Relaxed crystal structures

HfN (Pm-3m), relaxed in r2SCAN:
{"group": "Pm-3m", "cell": {"a": 2.805}, "sites": [["Hf", "1a", 0, 0, 0], ["N", "1b", 0.5, 0.5, 0.5]]}
